Relaxed point defects in CoSi (P213)

Each is one defect in a periodic cell, named by the atoms that it adds and removes. Nearby atoms may have rearranged, and its site needn't be the most stable one. Unless it was free, the lattice is the bulk crystal's, which may come from another functional.

Sn in place of one Co atom (Co35Si36Sn), relaxed in r2SCAN:
72
Lattice="0 -4.3828 -8.7657 -8.7657 0 4.3828 -4.3828 8.7657 0" pbc="T T T"
Co -4.834 2.713 -7.095
Si -2.596 -2.609 -6.981
Si -4.805 -3.939 -6.152
Si -4.78 0.417 -6.157
Co -2.63 -0.451 -6.14
Co -6.995 -0.412 -6.148
Co -7.038 3.935 -6.107
Si -4.849 4.75 -5.927
Si -8.39 -1.545 -4.855
Co -6.179 -2.636 -4.799
Co -1.768 -2.618 -4.808
Si -3.981 -1.764 -4.807
Co -10.483 1.727 -4.831
Co -6.094 1.755 -4.845
Si -8.315 2.589 -4.799
Si -3.944 2.6 -4.8
Sn -8.349 -3.962 -3.963
Si -6.159 -0.38 -3.963
Si -1.801 -0.429 -4.012
Si -10.314 3.914 -4.007
Si -10.534 -0.423 -3.946
Co -8.317 0.488 -3.912
Co -3.93 0.461 -3.944
Si -6.176 3.96 -3.936
Co -3.907 4.809 -3.89
Co -8.281 4.857 -3.94
Co -4.806 -1.71 -2.652
Co -4.828 6.993 -2.659
Co -9.18 -1.798 -2.641
Si -11.358 1.789 -2.61
Si -6.967 1.783 -2.59
Si -2.624 1.804 -2.613
Co -9.179 2.621 -2.614
Co -4.827 2.637 -2.642
Si -6.986 6.168 -2.593
Si -6.88 -2.498 -2.499
Co -2.67 -0.437 -1.771
Si -9.183 0.409 -1.779
Si -4.8 0.433 -1.786
Co -11.403 3.962 -1.792
Si -4.816 4.746 -1.78
Si -9.158 4.803 -1.781
Co -7.025 -0.418 -1.716
Co -7.022 3.931 -1.734
Co -2.635 3.915 -1.712
Co -10.507 1.749 -0.455
Co -1.672 1.677 -0.457
Si -3.961 6.731 -0.532
Si -8.34 -1.792 -0.4
Co -6.12 1.749 -0.441
Si -8.346 2.61 -0.413
Si -3.971 2.599 -0.4
Co -10.489 6.116 -0.412
Co -6.155 6.099 -0.445
Si -8.387 6.974 -0.431
Si -6.168 -0.396 0.43
Co -8.295 0.458 0.412
Si -10.538 3.961 0.41
Si -6.166 3.957 0.414
Co -8.313 4.835 0.449
Si -6.415 8.231 0.42
Co -3.978 0.482 0.46
Co -3.924 4.784 0.483
Co -9.217 2.66 1.727
Co -9.221 7.056 1.747
Si -6.996 1.789 1.791
Co -4.839 2.64 1.758
Si -11.344 6.161 1.774
Si -6.986 6.15 1.793
Si -9.309 0.419 2.352
Si -9.182 4.83 2.573
Co -11.475 8.313 2.718
